Relaxed crystal structures

La2Mn2I (P63/mmc), relaxed in r2SCAN:
{"group": "P6_3/mmc", "cell": {"a": 4.3, "c": 18.283}, "sites": [["La", "4e", 0, 0, 0.1151], ["Mn", "4f", "1/3", "2/3", 0.5061], ["I", "2c", "1/3", "2/3", 0.25]]}

LaMnSi2 (Cmcm), relaxed in PBE:
{"group": "Cmcm", "cell": {"a": 4.159, "b": 17.73, "c": 4.03}, "sites": [["La", "4c", 0, 0.1027, 0.25], ["Mn", "4c", 0, 0.7506, 0.25], ["Si", "4c", 0, 0.4636, 0.25], ["Si", "4c", 0, 0.3199, 0.25]]}

LaMnAl (Imma), relaxed in r2SCAN:
{"group": "Imma", "cell": {"a": 5.88, "b": 5.67, "c": 8.036}, "sites": [["La", "4e", 0, 0.25, 0.621], ["Mn", "4a", 0, 0, 0], ["Al", "4c", 0.25, 0.25, 0.25]]}

La2MnAl (Fm-3m), relaxed in r2SCAN:
{"group": "Fm-3m", "cell": {"a": 7.655}, "sites": [["La", "8c", 0.25, 0.25, 0.25], ["Mn", "4a", 0, 0, 0], ["Al", "4b", 0.5, 0.5, 0.5]]}

LaMn2Ge2 (I4/mmm), relaxed in r2SCAN:
{"group": "I4/mmm", "cell": {"a": 4.235, "c": 11.003}, "sites": [["La", "2a", 0, 0, 0], ["Mn", "4d", 0, 0.5, 0.25], ["Ge", "4e", 0, 0, 0.3798]]}

LaMnRhGe2 (I-4m2), relaxed in r2SCAN:
{"group": "I-4m2", "cell": {"a": 4.167, "c": 10.904}, "sites": [["La", "2a", 0, 0, 0], ["Mn", "2c", 0, 0.5, 0.25], ["Rh", "2d", 0, 0.5, 0.75], ["Ge", "4e", 0, 0, 0.3793]]}

LaMnCuGa2 (I-4m2), relaxed in r2SCAN:
{"group": "I-4m2", "cell": {"a": 4.265, "c": 10.649}, "sites": [["La", "2a", 0, 0, 0], ["Mn", "2c", 0, 0.5, 0.25], ["Cu", "2d", 0, 0.5, 0.75], ["Ga", "4e", 0, 0, 0.3787]]}

LaMnCuSi2 (I-4m2), relaxed in r2SCAN:
{"group": "I-4m2", "cell": {"a": 4.176, "c": 10.239}, "sites": [["La", "2a", 0, 0, 0], ["Mn", "2c", 0, 0.5, 0.25], ["Cu", "2d", 0, 0.5, 0.75], ["Si", "4e", 0, 0, 0.3796]]}

LaMnCuGe2 (I-4m2), relaxed in r2SCAN:
{"group": "I-4m2", "cell": {"a": 4.231, "c": 10.58}, "sites": [["La", "2a", 0, 0, 0], ["Mn", "2c", 0, 0.5, 0.25], ["Cu", "2d", 0, 0.5, 0.75], ["Ge", "4e", 0, 0, 0.378]]}

LaMnCuGe2 (I-4m2), relaxed in PBE:
{"group": "I-4m2", "cell": {"a": 4.23, "c": 10.581}, "sites": [["La", "2a", 0, 0, 0], ["Mn", "2c", 0, 0.5, 0.25], ["Cu", "2d", 0, 0.5, 0.75], ["Ge", "4e", 0, 0, 0.3759]]}

LaMnAgGe2 (I-4m2), relaxed in r2SCAN:
{"group": "I-4m2", "cell": {"a": 4.322, "c": 10.934}, "sites": [["La", "2a", 0, 0, 0], ["Mn", "2c", 0, 0.5, 0.25], ["Ag", "2d", 0, 0.5, 0.75], ["Ge", "4e", 0, 0, 0.3847]]}

LaMnNiGe2 (I-4m2), relaxed in r2SCAN:
{"group": "I-4m2", "cell": {"a": 4.207, "c": 10.398}, "sites": [["La", "2a", 0, 0, 0], ["Mn", "2c", 0, 0.5, 0.25], ["Ni", "2d", 0, 0.5, 0.75], ["Ge", "4e", 0, 0, 0.3743]]}

LaMnNiSi2 (I-4m2), relaxed in r2SCAN:
{"group": "I-4m2", "cell": {"a": 4.141, "c": 10.096}, "sites": [["La", "2a", 0, 0, 0], ["Mn", "2c", 0, 0.5, 0.25], ["Ni", "2d", 0, 0.5, 0.75], ["Si", "4e", 0, 0, 0.3759]]}

LiLaMnGe2 (I-4m2), relaxed in r2SCAN:
{"group": "I-4m2", "cell": {"a": 4.283, "c": 10.813}, "sites": [["La", "2a", 0, 0, 0], ["Mn", "2c", 0, 0.5, 0.25], ["Li", "2d", 0, 0.5, 0.75], ["Ge", "4e", 0, 0, 0.3821]]}

LaMnCuGe2 (P4/nmm), relaxed in r2SCAN:
{"group": "P4/nmm", "origin": 2, "cell": {"a": 4.236, "c": 10.557}, "sites": [["La", "2c", 0.25, 0.25, 0.7349], ["Mn", "2a", 0.75, 0.25, 0], ["Cu", "2b", 0.75, 0.25, 0.5], ["Ge", "2c", 0.25, 0.25, 0.1371], ["Ge", "2c", 0.25, 0.25, 0.3823]]}

LaMnCuGe2 (Cccm), relaxed in r2SCAN:
{"group": "Cccm", "cell": {"a": 10.454, "b": 6.016, "c": 6.003}, "sites": [["La", "4e", 0.25, 0.25, 0], ["Mn", "4a", 0, 0, 0.25], ["Cu", "4b", 0, 0.5, 0.25], ["Ge", "8l", 0.1275, 0.7457, 0]]}
